Relaxed crystal structures

Ba3ZnRu2O9 (P63/mmc), relaxed in r2SCAN:
{"group": "P6_3/mmc", "cell": {"a": 5.779, "c": 14.187}, "sites": [["Ba", "2b", 0, 0, 0.25], ["Ba", "4f", "1/3", "2/3", 0.0898], ["Zn", "2a", 0, 0, 0], ["Ru", "4f", "1/3", "2/3", 0.654], ["O", "6h", 0.5164, 0.0328, 0.25], ["O", "12k", 0.1716, 0.3432, 0.5838]]}

Ba3FeRu2O9 (P63/mmc), relaxed in r2SCAN:
{"group": "P6_3/mmc", "cell": {"a": 5.737, "c": 14.14}, "sites": [["Ba", "2b", 0, 0, 0.25], ["Ba", "4f", "1/3", "2/3", 0.0896], ["Fe", "2a", 0, 0, 0], ["Ru", "4f", "1/3", "2/3", 0.6553], ["O", "6h", 0.5144, 0.0288, 0.25], ["O", "12k", 0.1689, 0.3378, 0.5812]]}
